Relaxed surfaces of Pd5In2Cu2 (Cmmm)

Miller indices refer to the conventional cell with roughly a = 4.1 Å, b = 33.0 Å, c = 4.1 Å. A slab's termination, or an adsorbate's site, needn't be the most stable one. Unless it was free, the lattice is the bulk crystal's, which may come from another functional.

A (191) slab (20 Cu, 20 In and 50 Pd atoms), relaxed in r2SCAN:
90
Lattice="5.7614 0 0 -1.4782 20.9688 0 0 0 23.4535" pbc="T T F"
In 4.353 2.471 7.031
In 1.468 7.148 7.035
In 4.344 11.806 7.007
In 1.455 16.466 7.054
Pd 0.029 0.188 7.257
Pd 2.933 0.177 7.255
Cu 1.477 2.491 7.283
Pd 0.063 4.809 7.295
Pd 2.882 4.811 7.296
Cu 4.351 7.156 7.299
Pd -0.004 9.481 7.32
Pd 2.939 9.479 7.321
Cu 1.464 11.814 7.277
Pd 0.045 14.131 7.295
Pd 2.873 14.134 7.298
Cu 4.337 16.475 7.278
Pd -0.013 18.732 7.275
Pd 2.912 18.729 7.267
In 1.481 0.599 9.439
Cu 4.36 0.618 9.444
Pd 0.005 12.26 9.428
Pd 2.926 12.256 9.428
Pd 0.038 16.899 9.418
Pd 2.872 16.901 9.413
Pd 0.02 2.932 9.452
Pd 2.931 2.936 9.454
Cu 1.473 5.285 9.483
In 4.355 5.276 9.479
Pd 0.047 7.597 9.463
Pd 2.894 7.597 9.462
In 1.467 9.949 9.508
Cu 4.349 9.957 9.509
Cu 1.46 14.627 9.478
In 4.338 14.64 9.492
Pd 1.447 19.317 9.554
Pd 4.33 19.311 9.559
Pd 0.038 1.155 11.701
Pd 2.92 1.151 11.701
In 1.477 3.49 11.72
Cu 4.357 3.494 11.72
Pd 0.034 5.832 11.727
Pd 2.914 5.832 11.727
Cu 1.472 8.169 11.734
In 4.352 8.173 11.733
In 1.463 12.845 11.681
Cu 4.344 12.821 11.68
Pd 0.021 15.126 11.693
Pd 2.895 15.126 11.698
Pd 0.029 10.508 11.752
Pd 2.909 10.512 11.753
Pd 1.456 17.506 11.756
Pd 4.33 17.506 11.761
Cu 0.006 19.811 11.773
In 2.887 19.787 11.772
Cu 1.48 1.706 13.945
In 4.362 1.714 13.945
Pd 0.02 13.321 13.894
Pd 2.903 13.315 13.9
Pd 0.021 4.066 13.99
Pd 2.934 4.066 13.991
In 1.474 6.387 13.974
Cu 4.356 6.378 13.97
Pd 0.048 8.731 14.002
Pd 2.897 8.727 14
Cu 1.469 11.045 14.01
In 4.348 11.064 14.015
Pd 1.478 15.73 14.041
Pd 4.313 15.733 14.036
In 0.012 17.992 13.962
Cu 2.89 18.004 13.975
Pd -1.416 20.372 14.025
Pd 1.424 20.376 14.025
Pd 0.071 2.183 16.133
Pd 2.89 2.184 16.132
Cu 1.478 4.507 16.154
Pd 0.004 6.854 16.158
Pd 2.947 6.852 16.158
Cu 4.351 9.172 16.17
Pd 0.039 11.475 16.196
Pd 2.896 11.486 16.199
Pd 1.438 13.903 16.186
Pd 4.364 13.9 16.179
Cu 0.014 16.157 16.175
Pd 1.478 18.498 16.155
Pd 4.306 18.501 16.158
Cu 2.887 20.818 16.177
In 4.36 4.515 16.419
In 1.476 9.192 16.422
In 2.896 16.166 16.399
In 0.007 20.826 16.446

A (001) slab (12 Cu, 12 In and 30 Pd atoms), relaxed in r2SCAN with the first 18 atoms held:
54
Lattice="4.0799 0 0 2.0399 16.4818 0 0 0 24.5099" pbc="T T F"
Pd 2.04 0 11.238
In 4.08 1.84 11.238
Pd 2.04 3.677 11.238
In 4.08 5.523 11.238
Pd 2.04 7.28 11.238
Pd 4.08 9.202 11.238
In 2.04 10.959 11.238
Pd 4.08 12.805 11.238
In 2.04 14.642 11.238
Pd 0 0 13.272
Cu 2.04 1.839 13.272
Pd 4.08 3.669 13.272
Cu 2.04 5.501 13.272
Pd 4.08 7.281 13.272
Pd 2.04 9.2 13.272
Cu 4.08 10.981 13.272
Pd 2.04 12.813 13.272
Cu 4.08 14.643 13.272
In 4.08 5.568 7.042
In 2.04 10.914 7.042
In 4.08 1.856 7.12
In 2.04 14.626 7.12
Pd 2.04 0 7.293
Pd 2.04 3.698 7.283
Pd 2.04 7.273 7.285
Pd 4.08 9.209 7.285
Pd 4.08 12.784 7.283
Pd 0 0 9.212
Cu 2.04 1.85 9.211
Pd 4.08 3.693 9.202
Cu 2.04 5.504 9.214
Pd 4.08 7.258 9.21
Pd 2.04 9.224 9.21
Cu 4.08 10.978 9.214
Pd 2.04 12.788 9.202
Cu 4.08 14.632 9.211
Pd 2.04 0 15.293
In 4.08 1.844 15.326
Pd 2.04 3.677 15.292
In 4.08 5.525 15.314
Pd 2.04 7.29 15.321
Pd 4.08 9.192 15.321
In 2.04 10.956 15.314
Pd 4.08 12.804 15.292
In 2.04 14.637 15.326
Cu 2.04 1.854 17.223
Cu 2.04 5.486 17.25
Cu 4.08 10.996 17.25
Cu 4.08 14.628 17.223
Pd 0 0 17.284
Pd 4.08 3.686 17.293
Pd 4.08 7.237 17.314
Pd 2.04 9.245 17.314
Pd 2.04 12.796 17.293

A (151) slab (16 Cu, 16 In and 40 Pd atoms), relaxed in r2SCAN with the first 28 atoms held:
72
Lattice="5.7614 0 0 -1.4614 17.9865 0 0 0 24.6237" pbc="T T F"
Cu 1.436 13.995 10.393
In 4.317 13.994 10.393
Cu 0.008 3.887 10.692
In 2.889 3.908 10.701
Pd 0 11.734 10.977
Pd 2.881 11.741 10.98
Pd 1.453 1.632 11.279
Pd 4.334 1.639 11.282
In 1.445 9.465 11.558
Cu 4.325 9.485 11.567
Cu 1.436 17.365 11.866
In 4.317 17.366 11.866
Pd 0.008 7.277 12.174
Pd 2.889 7.279 12.174
Pd 0 15.103 12.449
Pd 2.881 15.103 12.449
Pd 1.453 4.942 12.725
Pd 4.334 4.94 12.724
In 1.445 12.84 13.032
Cu 4.325 12.841 13.033
Cu 2.898 2.734 13.332
In 0.017 2.754 13.341
Pd 0.008 10.587 13.62
Pd 2.889 10.58 13.617
Pd 1.461 0.486 13.922
Pd 4.342 0.479 13.918
Cu 1.453 8.332 14.206
In 4.334 8.312 14.197
Pd -0.072 17.281 7.337
Pd 2.943 17.283 7.336
Pd 1.481 7.191 7.59
Pd 4.295 7.189 7.6
In 1.439 15.074 7.632
In 0.012 5.016 7.912
Cu 4.317 15.114 7.885
Cu 2.888 5.063 8.145
Pd 0.024 12.911 8.412
Pd 2.853 12.907 8.411
Pd 1.418 2.856 8.702
Pd 4.363 2.858 8.698
In 4.325 10.623 8.706
Cu 1.442 10.702 8.977
In 2.897 0.611 9.114
Cu 0.012 0.602 9.199
Pd -0.002 8.517 9.511
Pd 2.897 8.524 9.529
Pd 0.019 16.271 9.852
Pd 2.852 16.27 9.85
Pd 1.429 6.111 10.098
Pd 4.352 6.102 10.1
In 1.439 16.192 14.469
Cu 4.323 16.177 14.472
Pd 0.032 6.115 14.798
Pd 2.87 6.121 14.795
Pd -0.008 13.856 15.132
Pd 2.897 13.861 15.131
Pd 1.459 3.714 15.389
Pd 4.328 3.707 15.373
Cu 1.451 11.605 15.622
In 4.326 11.65 15.839
Cu 0.019 1.528 15.917
In 2.896 1.616 16.191
Pd 0.035 9.388 16.183
Pd 2.868 9.386 16.188
Pd -0.022 17.315 16.458
Pd 2.904 17.318 16.458
Cu 4.331 7.171 16.752
Cu 1.443 15.143 16.922
In 1.449 7.227 16.977
In 4.323 15.124 17.105
Pd 2.923 5.047 17.296
Pd -0.021 5.053 17.308
